Relaxed structures from a DFT study of C on O's site next to interstitial Li in HfO2 (P21/c)

They can include metastable forms and reference structures, such as a clean host or a free molecule. Learned potentials proposed many of the starting structures, and made any amorphous part.

A periodic cell (CHf48LiO95, charge +1), relaxed in r2SCAN:
145
Lattice="-4.2421 10.3633 -5.2226 4.2421 10.3633 5.2226 11.0983 -5.1817 -5.2226" pbc="T T T"
Hf 7.784 7.595 -8.938
O 6.136 6.557 -8.036
C 6.254 3.905 -7.844
O 6.683 9.154 -7.724
Li 4.61 5.373 -7.296
O 8.447 1.723 -7.035
O 3.433 6.817 -7.04
O 8.464 6.899 -7.04
Hf 5.123 8.06 -6.757
Hf -0.024 7.983 -6.743
Hf 5.092 2.695 -6.54
Hf 7.322 0.185 -6.306
Hf 2.113 5.391 -6.252
Hf 7.277 5.381 -6.347
Hf 2.172 10.577 -6.284
Hf 7.337 10.608 -6.311
O -1.146 9.531 -6.064
O 9.048 -0.868 -6.042
O 3.865 4.294 -5.995
O 8.967 4.287 -6.037
O 3.9 9.493 -6.022
O 9.018 9.489 -6.018
O 5.698 6.482 -5.407
O 10.848 1.344 -5.334
O 0.592 6.527 -5.311
O 10.829 6.51 -5.329
O 0.615 11.708 -5.308
O 5.748 11.694 -5.312
O 10.826 11.705 -5.323
O 5.779 1.257 -5.244
O 1.111 9.027 -5.095
O 6.232 9.024 -5.116
O 6.21 3.811 -5.024
O 8.085 0.883 -4.416
O 8.013 6.04 -4.433
O 2.912 6.05 -4.396
O -2.191 11.226 -4.434
O 2.923 11.218 -4.388
O 8.091 11.303 -4.417
Hf 9.933 15.487 -4.401
Hf 9.787 -0.199 -4.135
Hf 4.65 4.971 -4.098
Hf 9.745 4.961 -4.14
Hf -0.477 10.146 -4.123
Hf 4.639 10.13 -4.135
Hf 9.781 10.132 -4.115
Hf 11.987 2.384 -3.712
Hf 11.975 7.536 -3.701
Hf 1.745 7.564 -3.678
Hf 6.88 7.555 -3.707
Hf 1.752 12.74 -3.684
Hf 6.83 12.694 -3.687
Hf 11.9 12.752 -3.697
Hf 6.898 2.35 -3.646
O 8.577 -1.689 -3.406
O 3.496 3.46 -3.417
O 8.594 3.462 -3.392
O 3.478 8.626 -3.422
O 8.584 8.646 -3.409
O -1.698 8.652 -3.428
O -1.615 13.831 -3.411
O 3.501 13.803 -3.425
O 9.032 13.978 -3.253
O 5.306 11.626 -2.755
O 5.305 1.241 -2.683
O 10.417 1.276 -2.714
O 0.166 6.443 -2.713
O 5.309 6.448 -2.735
O 10.4 6.421 -2.719
O 10.371 11.523 -2.661
O 0.177 11.615 -2.712
O 5.31 16.796 -2.694
O 5.807 -1.278 -2.483
O 0.685 3.938 -2.513
O 5.797 3.93 -2.457
O 10.911 3.925 -2.499
O 0.644 9.101 -2.498
O 5.793 9.115 -2.512
O 10.923 9.054 -2.488
O 0.679 14.288 -2.483
O 5.826 14.285 -2.495
O 2.523 1.746 -1.829
O 7.626 1.717 -1.762
O 12.744 1.723 -1.824
O 2.495 6.916 -1.79
O 7.614 6.906 -1.802
O 12.745 6.885 -1.805
O 2.488 12.099 -1.783
O 7.588 12.103 -1.838
O 2.484 17.29 -1.788
Hf -0.883 2.838 -1.574
Hf 4.236 2.818 -1.504
Hf 9.351 2.805 -1.512
Hf -0.93 7.977 -1.534
Hf 4.226 7.989 -1.528
Hf 9.34 7.98 -1.511
Hf -0.899 13.169 -1.511
Hf 4.205 13.17 -1.523
Hf 1.395 0.214 -1.173
Hf 1.326 5.405 -1.084
Hf 6.457 5.395 -1.075
Hf 11.541 5.393 -1.102
Hf 1.309 10.572 -1.087
Hf 6.45 10.564 -1.091
Hf 1.324 15.765 -1.074
O 13.264 4.287 -0.855
O 3.051 4.32 -0.805
O 8.195 4.324 -0.796
O 3.047 9.507 -0.838
O 8.178 9.502 -0.804
O 3.059 14.703 -0.831
O -0.15 1.396 -0.22
O 4.88 6.515 -0.116
O 9.991 6.5 -0.096
O 4.886 11.695 -0.145
O 0.313 19.391 -0.026
O 10.524 3.833 0.14
O 0.251 3.869 0.108
O 5.368 3.853 0.133
O 0.209 9.036 0.103
O 5.371 9.025 0.082
O 10.479 9 0.126
O 0.237 14.201 0.119
O 5.338 14.214 0.112
O 2.064 6.047 0.811
O 7.192 6.035 0.827
O 12.32 6.033 0.809
O 2.053 11.212 0.804
O 7.206 11.24 0.796
O 2.028 16.376 0.828
Hf 3.794 4.975 1.089
Hf 8.912 4.96 1.101
Hf 8.913 10.122 1.115
Hf 3.791 10.15 1.056
Hf 3.751 15.344 1.096
Hf 11.13 7.542 1.531
Hf 6.008 7.554 1.511
Hf 6.016 12.745 1.503
O 2.622 8.632 1.766
O 7.732 8.619 1.796
O 2.608 13.801 1.774
O 4.456 11.625 2.446
O 4.436 6.44 2.496
O 4.943 9.116 2.654
Hf 3.379 7.978 3.652

A periodic cell (CHf48LiO95, net moment 1 μB), relaxed in r2SCAN:
145
Lattice="-4.2421 10.3633 -5.2226 4.2421 10.3633 5.2226 11.0983 -5.1817 -5.2226" pbc="T T T"
Hf 7.723 7.564 -8.923
Li 8.645 4.912 -8.033
O 6.11 6.514 -7.923
C 6.8 3.969 -7.694
O 6.672 9.116 -7.729
O 8.481 6.839 -7.055
O 8.498 1.725 -7.039
O 3.348 6.933 -7.004
Hf 5.115 2.842 -6.756
Hf -0.006 7.97 -6.773
Hf 5.071 8.018 -6.746
Hf 7.309 0.222 -6.325
Hf 2.2 5.391 -6.308
Hf 2.216 10.592 -6.344
Hf 7.307 10.584 -6.311
Hf 7.163 5.484 -6.187
O 9.035 4.37 -6.085
O -1.148 9.515 -6.07
O 9.037 -0.862 -6.043
O 3.914 4.323 -6.007
O 3.932 9.544 -6.049
O 9.016 9.469 -6.043
O 0.639 11.694 -5.35
O 10.881 -3.848 -5.318
O 10.849 1.338 -5.338
O 5.754 1.351 -5.337
O 0.622 6.511 -5.339
O 10.848 6.516 -5.343
O 5.649 6.578 -5.262
O 5.734 11.707 -5.337
O 10.842 11.683 -5.346
O 1.174 9.004 -5.149
O 6.232 9.046 -5.105
O 6.211 3.875 -5.044
O 8.051 0.873 -4.419
O 2.905 6.016 -4.383
O -2.165 11.156 -4.357
O 2.915 11.214 -4.406
O 8.056 11.229 -4.424
O 8.034 6.071 -4.339
Hf 9.761 4.976 -4.153
Hf -0.322 10.135 -4.212
Hf 9.767 -0.207 -4.141
Hf 4.624 4.958 -4.088
Hf 9.772 10.13 -4.138
Hf 4.652 10.157 -4.132
Hf 9.774 15.327 -4.119
Hf 6.875 2.379 -3.701
Hf 11.984 2.377 -3.703
Hf 1.77 7.543 -3.694
Hf 11.99 7.552 -3.701
Hf 1.771 12.746 -3.691
Hf 6.879 12.732 -3.7
Hf 11.955 12.719 -3.731
Hf 6.851 7.59 -3.65
O -1.569 8.629 -3.471
O 8.581 -1.702 -3.422
O 3.47 3.441 -3.403
O 8.606 3.456 -3.444
O 3.501 8.618 -3.435
O 8.588 8.645 -3.407
O -1.637 13.796 -3.436
O 3.494 13.804 -3.435
O 8.568 13.842 -3.427
O 5.303 1.263 -2.729
O 10.41 1.262 -2.727
O 0.192 6.432 -2.721
O 5.292 6.434 -2.685
O 10.414 6.434 -2.727
O 0.191 11.599 -2.739
O 5.288 11.62 -2.725
O 10.41 11.57 -2.731
O 5.303 16.8 -2.733
O 5.8 -1.245 -2.52
O 0.684 3.92 -2.494
O 5.783 3.925 -2.473
O 10.915 3.93 -2.512
O 0.711 9.105 -2.523
O 5.79 9.119 -2.488
O 10.921 9.086 -2.503
O 0.669 14.276 -2.496
O 5.793 14.293 -2.501
O 2.488 1.732 -1.768
O 7.617 1.747 -1.802
O 12.722 1.728 -1.803
O 2.495 6.915 -1.785
O 7.592 6.941 -1.753
O 12.732 6.905 -1.797
O 2.493 12.099 -1.792
O 7.603 12.089 -1.819
O 2.495 17.283 -1.792
Hf -0.89 2.803 -1.523
Hf 4.217 2.81 -1.515
Hf 9.348 2.819 -1.531
Hf -0.888 7.984 -1.53
Hf 4.221 7.988 -1.511
Hf 9.342 7.991 -1.518
Hf -0.902 13.157 -1.532
Hf 4.232 13.165 -1.523
Hf 1.336 0.194 -1.085
Hf 1.322 5.396 -1.087
Hf 6.436 5.399 -1.072
Hf 11.557 5.396 -1.088
Hf 1.327 10.578 -1.092
Hf 6.45 10.593 -1.086
Hf 1.333 15.751 -1.086
O 3.052 4.329 -0.813
O 8.168 4.329 -0.824
O 13.278 4.316 -0.809
O 3.052 9.507 -0.821
O 8.174 9.518 -0.817
O 3.062 14.679 -0.833
O 4.858 6.515 -0.094
O 9.982 6.517 -0.113
O 4.864 11.694 -0.106
O 0.242 3.849 0.111
O 5.352 3.841 0.125
O 10.475 3.85 0.104
O 0.241 9.025 0.094
O 5.359 9.024 0.111
O 10.478 9.031 0.101
O 0.241 14.199 0.105
O 5.364 14.196 0.112
O 0.252 19.377 0.064
O 2.052 6.034 0.821
O 7.167 6.022 0.834
O 12.295 6.056 0.814
O 2.056 11.212 0.813
O 7.175 11.226 0.823
O 2.072 16.359 0.805
Hf 3.781 4.964 1.096
Hf 8.906 4.962 1.084
Hf 3.789 10.144 1.085
Hf 8.906 10.153 1.079
Hf 3.79 15.323 1.082
Hf 6.003 7.554 1.522
Hf 11.118 7.56 1.517
Hf 5.991 12.73 1.534
O 2.618 8.628 1.789
O 7.741 8.619 1.774
O 2.629 13.793 1.79
O 4.432 6.429 2.502
O 4.431 11.606 2.509
O 4.934 9.105 2.712
Hf 3.351 7.985 3.69

A periodic cell (CHf48LiO95, charge -1), relaxed in r2SCAN:
145
Lattice="-4.2421 10.3633 -5.2226 4.2421 10.3633 5.2226 11.0983 -5.1817 -5.2226" pbc="T T T"
Hf 7.721 7.559 -8.922
Li 8.63 4.923 -8.057
O 6.103 6.569 -7.937
C 6.74 3.98 -7.742
O 6.678 9.132 -7.731
O 8.488 6.814 -7.07
O 8.548 1.67 -7.046
O 3.343 6.942 -6.995
Hf 5.161 2.873 -6.796
Hf -0.002 7.97 -6.777
Hf 5.083 8.01 -6.744
Hf 7.316 0.224 -6.323
Hf 2.206 5.388 -6.308
Hf 2.22 10.591 -6.342
Hf 7.309 10.588 -6.312
Hf 7.147 5.413 -6.226
O 9.052 4.364 -6.081
O -1.138 9.517 -6.076
O 9.032 -0.886 -6.024
O 3.908 4.326 -6.004
O 3.933 9.546 -6.045
O 9.012 9.461 -6.041
O 10.898 -3.847 -5.326
O 10.858 1.338 -5.336
O 5.768 1.354 -5.336
O 0.619 6.514 -5.341
O 10.852 6.515 -5.342
O 5.649 6.559 -5.273
O 0.642 11.695 -5.35
O 5.732 11.702 -5.34
O 10.824 11.688 -5.336
O 1.176 9.004 -5.148
O 6.234 9.037 -5.11
O 6.191 3.881 -5.017
O 8.061 0.882 -4.42
O 2.899 6.017 -4.382
O -2.153 11.162 -4.372
O 2.915 11.214 -4.401
O 8.054 11.223 -4.425
O 8.034 6.058 -4.35
Hf 9.758 4.977 -4.154
Hf -0.323 10.135 -4.213
Hf 9.769 -0.21 -4.136
Hf 4.621 4.959 -4.09
Hf 9.775 10.132 -4.136
Hf 4.656 10.156 -4.134
Hf 9.825 15.308 -4.094
Hf 6.87 2.379 -3.704
Hf 11.986 2.379 -3.702
Hf 1.77 7.543 -3.696
Hf 11.99 7.549 -3.698
Hf 6.86 7.572 -3.67
Hf 1.77 12.748 -3.687
Hf 6.883 12.731 -3.692
Hf 11.923 12.769 -3.681
O -1.576 8.643 -3.461
O 8.573 -1.683 -3.408
O 3.465 3.446 -3.398
O 8.603 3.458 -3.441
O 3.503 8.618 -3.436
O 8.593 8.637 -3.412
O -1.637 13.799 -3.431
O 3.487 13.809 -3.432
O 8.518 13.861 -3.432
O 5.301 1.268 -2.73
O 10.408 1.269 -2.727
O 0.202 6.433 -2.724
O 5.294 6.437 -2.69
O 10.419 6.433 -2.727
O 0.193 11.597 -2.74
O 5.274 11.62 -2.723
O 10.406 11.559 -2.72
O 5.304 16.802 -2.736
O 5.795 -1.236 -2.518
O 0.682 3.921 -2.49
O 5.778 3.926 -2.462
O 10.916 3.928 -2.508
O 0.715 9.104 -2.524
O 5.797 9.119 -2.498
O 10.924 9.082 -2.5
O 0.664 14.275 -2.488
O 5.78 14.294 -2.497
O 2.493 1.733 -1.777
O 7.616 1.746 -1.802
O 12.728 1.719 -1.81
O 2.502 6.915 -1.785
O 7.594 6.934 -1.762
O 12.741 6.894 -1.801
O 2.49 12.101 -1.789
O 7.606 12.077 -1.827
O 2.498 17.284 -1.8
Hf -0.885 2.801 -1.519
Hf 4.216 2.81 -1.514
Hf 9.349 2.821 -1.531
Hf -0.888 7.982 -1.529
Hf 4.231 7.991 -1.518
Hf 9.345 7.986 -1.519
Hf -0.913 13.15 -1.532
Hf 4.229 13.169 -1.52
Hf 1.338 0.189 -1.096
Hf 1.325 5.398 -1.086
Hf 6.436 5.4 -1.074
Hf 11.575 5.39 -1.069
Hf 1.326 10.576 -1.092
Hf 6.459 10.6 -1.096
Hf 1.327 15.766 -1.07
O 3.052 4.327 -0.808
O 8.159 4.324 -0.822
O 13.274 4.292 -0.81
O 3.055 9.509 -0.828
O 8.177 9.513 -0.819
O 3.052 14.68 -0.83
O 4.859 6.514 -0.097
O 9.972 6.514 -0.116
O 4.867 11.695 -0.11
O 0.283 19.372 0.01
O 5.35 3.842 0.132
O 10.46 3.846 0.102
O 0.246 3.852 0.112
O 0.252 9.025 0.098
O 5.361 9.019 0.099
O 10.479 9.027 0.102
O 0.239 14.198 0.109
O 5.354 14.2 0.114
O 2.058 6.036 0.82
O 7.169 6.023 0.829
O 12.283 6.059 0.823
O 2.063 11.215 0.809
O 7.176 11.227 0.82
O 2.064 16.374 0.801
Hf 3.783 4.963 1.102
Hf 8.908 4.963 1.083
Hf 3.795 10.143 1.076
Hf 8.912 10.157 1.072
Hf 3.772 15.335 1.082
Hf 6.006 7.555 1.517
Hf 11.127 7.553 1.516
Hf 5.991 12.733 1.53
O 2.621 8.629 1.783
O 7.743 8.62 1.767
O 2.625 13.798 1.796
O 4.436 6.431 2.502
O 4.433 11.606 2.502
O 4.941 9.108 2.685
Hf 3.358 7.989 3.689
